Relaxed structures: Pm-3m LiTl(100) on Im-3m Li(100)

1 cell of LiTl(100) on 1 of Li(100), with [001] along [001]; the film is strained by +1.3% and +1.3% in the plane and −1.1% along its normal. The learned potential PET-MAD placed the film on the substrate, for up to three pairs of terminations. DFT then relaxed up to 6 Å on each side of the interface, with the rest of the substrate held and the rest of the film rigid, and the same atoms of each slab alone.

The interface (11 Li and 4 Tl atoms), relaxed in r2SCAN+rVV10:
15
Lattice="3.4739 0 0 0 3.4739 0 0 0 38.4" pbc="T T F"
Li 0.001 0.014 7.658
Li 1.738 1.748 9.508
Li 0 0.004 11.185
Li 1.737 1.737 12.871
Li 3.473 3.458 14.509
Li 1.735 1.704 16.208
Li 3.471 3.43 17.872
Tl 1.734 1.69 19.377
Li 3.472 3.422 21.073
Tl 1.736 1.683 22.764
Li 3.473 3.419 24.434
Tl 1.736 1.682 26.13
Li 3.471 3.421 27.761
Tl 1.727 1.68 29.46
Li 3.462 3.416 30.89

The strained slab of Pm-3m LiTl(100) alone (4 Li and 4 Tl atoms), relaxed in r2SCAN+rVV10:
8
Lattice="3.4739 0 0 0 3.4739 0 0 0 25.6" pbc="T T F"
Tl 1.735 1.668 7.011
Li 3.472 3.405 8.826
Tl 1.735 1.669 10.454
Li 3.473 3.407 12.116
Tl 1.736 1.67 13.813
Li 3.471 3.409 15.443
Tl 1.728 1.668 17.142
Li 3.462 3.404 18.573

The interface (11 Li and 4 Tl atoms), relaxed in r2SCAN+rVV10:
15
Lattice="3.4739 0 0 0 3.4739 0 0 0 38.4" pbc="T T F"
Li 0.001 0.014 7.494
Li 1.738 1.748 9.344
Li 0 0.004 11.02
Li 1.737 1.737 12.707
Li 0.008 0.014 14.339
Li 1.755 1.77 16.024
Li 0.026 0.051 17.757
Li 1.768 1.798 19.375
Tl 0.033 0.065 20.883
Li 1.774 1.805 22.664
Tl 0.037 0.07 24.257
Li 1.774 1.807 25.954
Tl 0.032 0.065 27.639
Li 1.776 1.801 29.183
Tl 0.037 0.055 31.03

The strained slab of Pm-3m LiTl(100) alone (4 Li and 4 Tl atoms), relaxed in r2SCAN+rVV10:
8
Lattice="3.4739 0 0 0 3.4739 0 0 0 25.6" pbc="T T F"
Li 1.779 1.811 7.025
Tl 0.043 0.074 8.489
Li 1.782 1.813 10.226
Tl 0.048 0.076 11.791
Li 1.785 1.813 13.488
Tl 0.043 0.072 15.173
Li 1.786 1.808 16.717
Tl 0.048 0.061 18.565
